Relaxed surfaces of Mn2CrMo2O12 (Pbcn)

Miller indices refer to the conventional cell with roughly a = 13.2 Å, b = 9.0 Å, c = 9.0 Å. A slab's termination, or an adsorbate's site, needn't be the most stable one. Unless it was free, the lattice is the bulk crystal's, which may come from another functional.

A (100) slab (4 Cr, 8 Mn, 8 Mo and 48 O atoms), relaxed in r2SCAN with the first 24 atoms held:
68
Lattice="8.8728 0 0 0 9.0338 0 0 0 27.6856" pbc="T T F"
O 1.637 0.903 11.783
O 6.073 8.13 11.783
Mn 0.235 2.186 12.031
Mn 4.672 6.848 12.031
O 7.762 3.449 12.305
O 3.325 5.585 12.305
Mo 3.23 3.796 12.5
Mo 7.666 5.238 12.5
O 1.512 3.377 12.789
O 5.949 5.656 12.789
O 8.634 1.257 13.845
O 4.198 3.26 13.841
O 8.634 5.774 13.841
O 4.198 7.776 13.845
O 5.949 1.14 14.897
O 1.512 7.894 14.897
Mo 7.666 0.721 15.186
Mo 3.23 8.312 15.186
O 3.325 1.068 15.38
O 7.762 7.966 15.38
Mn 4.672 2.331 15.655
Mn 0.235 6.703 15.655
O 6.073 3.613 15.902
O 1.637 5.42 15.902
O 0.298 3.226 7.372
O 4.734 5.808 7.372
O 2.998 3.314 8.327
O 7.434 5.719 8.327
Mo 1.258 3.774 8.644
Mo 5.694 5.26 8.644
O 5.588 3.438 8.802
O 1.152 5.595 8.802
Mn 4.233 2.267 9.212
Mn 8.669 6.767 9.212
O 2.87 0.917 9.383
O 7.307 8.117 9.383
O 5.475 0.94 9.857
O 1.038 8.094 9.857
O 0.693 3.025 10.128
O 5.129 6.009 10.128
Cr 6.659 0.048 10.549
Cr 2.223 8.986 10.549
O 3.835 3.014 11.068
O 8.271 6.019 11.068
O 7.824 0.995 11.167
O 3.388 8.039 11.167
O 3.387 3.522 16.518
O 7.824 5.511 16.518
O 8.271 1.503 16.618
O 3.834 7.531 16.618
Cr 2.222 4.469 17.136
Cr 6.659 4.565 17.136
O 5.128 1.492 17.558
O 0.692 7.542 17.558
O 1.038 3.577 17.828
O 5.474 5.457 17.828
O 7.306 3.6 18.303
O 2.87 5.433 18.303
Mn 8.668 2.25 18.474
Mn 4.232 6.784 18.474
O 1.151 1.079 18.885
O 5.587 7.955 18.885
Mo 5.693 0.743 19.042
Mo 1.256 8.291 19.042
O 7.433 1.203 19.36
O 2.996 7.83 19.36
O 4.732 1.291 20.313
O 0.295 7.742 20.313

A (100) slab (4 Cr, 8 Mn, 8 Mo and 48 O atoms, net moment 3.5 μB), relaxed in r2SCAN with the first 26 atoms held:
68
Lattice="8.8728 0 0 0 9.0338 0 0 0 26.6373" pbc="T T F"
O 3.795 3.022 11.053
O 8.232 6.012 11.053
O 7.857 0.975 11.165
O 3.421 8.059 11.165
O 1.637 0.903 11.787
O 6.073 8.13 11.787
Mn 0.235 2.186 12.035
Mn 4.672 6.848 12.035
O 7.762 3.449 12.309
O 3.325 5.585 12.309
Mo 3.23 3.796 12.504
Mo 7.666 5.238 12.504
O 1.512 3.377 12.793
O 5.949 5.656 12.793
O 8.634 1.257 13.848
O 4.198 3.26 13.845
O 8.634 5.774 13.845
O 4.198 7.776 13.848
O 5.949 1.14 14.9
O 1.512 7.894 14.9
Mo 7.666 0.721 15.189
Mo 3.23 8.312 15.189
O 3.325 1.068 15.384
O 7.762 7.966 15.384
Mn 4.672 2.331 15.658
Mn 0.235 6.703 15.658
O 0.384 3.316 7.393
O 4.821 5.718 7.393
O 4.609 1.454 7.63
O 0.173 7.58 7.63
O 3.057 3.388 8.493
O 7.493 5.646 8.493
Mo 1.281 3.801 8.729
Mo 5.717 5.233 8.729
Mn 4.281 2.169 9.011
O 5.599 3.43 8.987
O 1.162 5.604 8.987
Mn 8.718 6.864 9.011
O 2.784 0.895 9.388
O 7.221 8.138 9.388
O 5.405 1.014 10.043
O 0.968 8.02 10.043
O 0.642 2.98 10.134
O 5.079 6.054 10.134
Cr 6.641 0.069 10.573
Cr 2.204 8.965 10.573
O 6.113 3.546 15.988
O 1.677 5.488 15.988
O 3.476 3.518 16.556
O 7.913 5.516 16.556
O 8.236 1.426 16.69
O 3.8 7.608 16.69
Cr 2.261 4.45 17.153
Cr 6.698 4.583 17.153
O 1.05 3.513 17.704
O 5.486 5.521 17.704
O 5.029 1.361 17.751
O 0.593 7.672 17.751
O 7.261 3.707 18.432
O 2.825 5.327 18.432
Mn 8.614 2.303 18.457
Mn 4.177 6.731 18.457
Mo 5.707 0.645 19.162
O 1.154 1.105 19.237
O 5.591 7.929 19.237
Mo 1.271 8.389 19.162
O 7.317 1.207 19.588
O 2.88 7.827 19.588
